Relaxed structures: R3c LiTaO3(11-20) on I4/mmm Sr4P2O(101)

2 cells of LiTaO3(11-20) on 2 of Sr4P2O(101), with [1-100] along [1-1-1]; the film is strained by +1.0% and −2.7% in the plane and +0.4% along its normal. The learned potential PET-MAD placed the film on the substrate, for up to three pairs of terminations. DFT then relaxed up to 6 Å on each side of the interface, with the rest of the substrate held and the rest of the film rigid, and the same atoms of each slab alone.

The interface (Li32O106P20Sr40Ta32), relaxed in r2SCAN+rVV10:
230
Lattice="2.398 8.3265 0 -9.592 0 0 0 0 57.6" pbc="T T F"
Sr -7.208 1.209 7.021
Sr -2.412 1.209 7.021
P -7.193 3.919 7.707
P -2.397 3.919 7.707
Sr -4.794 5.806 7.651
Sr 0.002 5.806 7.651
P -7.207 8.236 8.467
P -2.411 8.236 8.467
Sr -4.8 2.813 9.615
Sr -0.004 2.813 9.615
O -4.797 5.59 10.139
O -0.001 5.59 10.139
Sr -7.195 5.558 10.201
Sr -2.399 5.558 10.201
Sr -4.798 8.115 10.961
Sr -0.002 8.115 10.961
P -7.194 2.771 11.884
P -2.398 2.771 11.884
Sr -4.796 4.834 12.504
Sr 0 4.834 12.504
P -7.194 6.898 13.125
P -2.398 6.898 13.125
Sr -4.796 1.471 13.997
Sr 0 1.471 13.997
Sr -7.194 4.144 14.801
O -4.796 4.144 14.801
Sr -2.398 4.144 14.801
O 0 4.144 14.801
Sr -4.796 6.816 15.604
Sr 0 6.816 15.604
P -7.194 1.39 16.476
P -2.398 1.39 16.476
Sr -4.796 3.453 17.097
Sr 0 3.453 17.097
P -7.194 5.516 17.718
P -2.398 5.516 17.718
Sr -4.796 0.09 18.59
Sr 0 0.09 18.59
Sr -7.194 2.762 19.393
O -4.796 2.762 19.393
Sr -2.398 2.762 19.393
O 0 2.762 19.393
Sr -4.796 5.435 20.197
Sr 0 5.435 20.197
P -7.194 0.008 21.069
P -2.398 0.008 21.069
Sr -4.796 2.072 21.69
Sr 0 2.072 21.69
P -7.194 4.135 22.31
P -2.398 4.135 22.31
Sr -7.194 7.035 23.182
Sr -2.398 7.035 23.182
O -4.786 1.089 23.939
Sr -2.388 1.406 23.916
Sr -7.193 1.384 24.004
O -0.003 1.397 24.036
Sr 0.043 4.098 24.653
Sr -4.756 4.176 24.947
P 0.145 7.016 25.729
P -4.941 7.092 25.809
Sr -4.693 0.554 26.2
Sr -0.075 0.985 26.402
P -2.435 2.955 26.547
P -7.199 2.895 26.64
Sr -7.168 5.71 27.631
Sr -1.544 5.601 27.932
Sr -6.834 0.369 28.452
Sr -2.888 1.101 28.789
O -2.303 7.712 28.798
O 0.698 5.899 29.476
O -5.171 2.036 29.616
O -0.498 0.562 29.706
O -5.797 6.814 30.049
O -2.37 2.682 30.512
O -1.662 5.421 30.613
Li -2.711 7.134 30.613
O -7.518 1.245 30.688
Ta -6.553 8.207 30.995
Ta 0.189 5.975 31.213
Ta -5.736 1.919 31.305
Li -8.635 2.719 31.335
Li -5.545 5.345 31.261
Li -1.743 1.132 31.377
Ta -2.778 4.117 31.528
O 1.421 7.318 31.838
O -4.604 3.407 31.916
O -5.007 0.37 32.004
O 0.838 4.471 32.067
O -3.833 5.834 32.05
O -0.16 1.573 32.267
O -7.005 2.596 32.83
O -0.954 6.726 32.818
O -5.605 7.791 32.865
O -2.691 1.2 33.147
O -1.885 3.761 33.086
O -6.325 5.306 33.095
Ta -4.647 6.279 33.731
Li -7.43 7.152 33.704
Li -7.065 0.87 33.82
Ta -1.565 8.226 33.787
Ta -0.991 1.994 33.882
Li -3.949 2.995 33.908
Ta -7.564 4.096 33.852
Li -0.796 5.085 33.93
O -3.27 7.423 34.421
O 0.338 3.221 34.52
O -4.943 1.573 34.712
O 1.048 5.739 34.696
O -0.465 0.474 34.845
O -4.048 4.732 34.794
O -2.265 2.562 35.434
O -5.845 6.759 35.388
O -0.711 7.825 35.432
O -6.696 3.683 35.462
O -7.486 1.148 35.694
O -1.491 5.311 35.694
Li -2.03 0.873 36.386
Ta -5.804 2.007 36.359
Li -8.622 2.956 36.376
Ta -2.807 4.089 36.401
Li -5.627 5.036 36.386
Ta 0.191 6.17 36.359
Li -2.627 7.119 36.376
Ta -6.404 8.252 36.401
O -4.489 3.231 37.064
O 1.506 7.394 37.064
O -0.122 1.6 37.297
O -3.719 5.763 37.297
O -5.239 0.511 37.376
O 0.756 4.674 37.376
O -7.037 2.592 37.952
O -1.922 3.679 38.031
O -1.042 6.755 37.952
O -5.519 7.842 38.031
O -2.69 1.148 38.262
O -6.287 5.311 38.262
Ta -1.008 2.007 38.927
Li -3.826 2.956 38.943
Ta -4.605 6.17 38.927
Li -7.423 7.119 38.943
Li -6.826 0.873 38.953
Ta -7.603 4.089 38.969
Li -0.831 5.036 38.953
Ta -1.608 8.252 38.969
O 0.307 3.231 39.632
O -3.29 7.394 39.632
O -0.443 0.511 39.944
O -4.918 1.6 39.864
O -4.04 4.674 39.944
O 1.077 5.763 39.864
O -2.241 2.592 40.52
O -5.838 6.755 40.52
O -6.718 3.679 40.598
O -0.723 7.842 40.598
O -7.486 1.148 40.83
O -1.491 5.311 40.83
Li -2.03 0.873 41.521
Ta -5.804 2.007 41.495
Li -8.622 2.956 41.511
Ta -2.807 4.089 41.536
Li -5.627 5.036 41.521
Ta 0.191 6.17 41.495
Li -2.627 7.119 41.511
Ta -6.404 8.252 41.536
O -4.489 3.231 42.2
O 1.506 7.394 42.2
O -0.122 1.6 42.432
O -3.719 5.763 42.432
O -5.239 0.511 42.511
O 0.756 4.674 42.511
O -7.037 2.592 43.088
O -1.042 6.755 43.088
O -1.922 3.679 43.166
O -5.519 7.842 43.166
O -2.69 1.148 43.397
O -6.287 5.311 43.397
Li -6.826 0.873 44.089
Ta -1.008 2.007 44.062
Li -3.826 2.956 44.079
Ta -7.603 4.089 44.104
Li -0.831 5.036 44.089
Ta -4.605 6.17 44.062
Li -7.423 7.119 44.079
Ta -1.608 8.252 44.104
O 0.307 3.231 44.767
O -3.29 7.394 44.767
O -4.913 1.59 45.012
O 1.082 5.753 45.012
O -0.457 0.515 45.092
O -4.053 4.678 45.092
O -2.268 2.567 45.674
O -6.714 3.679 45.71
O -5.865 6.73 45.674
O -0.719 7.842 45.71
O -7.469 1.097 45.974
O -1.474 5.26 45.974
Li -1.919 0.807 46.501
Li -5.516 4.97 46.501
Ta -5.777 1.99 46.646
Ta 0.218 6.153 46.646
Li -8.606 3.039 46.701
Ta -2.786 4.072 46.685
Li -2.611 7.202 46.701
Ta -6.383 8.235 46.685
O -4.535 3.286 47.363
O 1.46 7.45 47.363
O -0.208 1.607 47.565
O -3.805 5.771 47.565
O -5.211 0.625 47.766
O 0.784 4.788 47.766
O -7.168 2.614 48.062
O -1.173 6.778 48.062
O -1.997 3.661 48.338
O -5.594 7.824 48.338
Li -3.779 3.073 49.249
Li -7.376 7.236 49.249
Li -6.833 0.901 49.299
Ta -0.913 1.963 49.252
Li -0.838 5.064 49.299
Ta -4.51 6.126 49.252
O -2.841 1.296 49.373
O -6.438 5.46 49.373
Ta -7.503 3.788 49.463
Ta -1.508 7.952 49.463
O 0.213 3.407 49.968
O -3.384 7.57 49.968
O -0.271 0.574 50.144
O -3.867 4.737 50.144
O -6.623 2.752 50.583
O -0.628 6.915 50.583
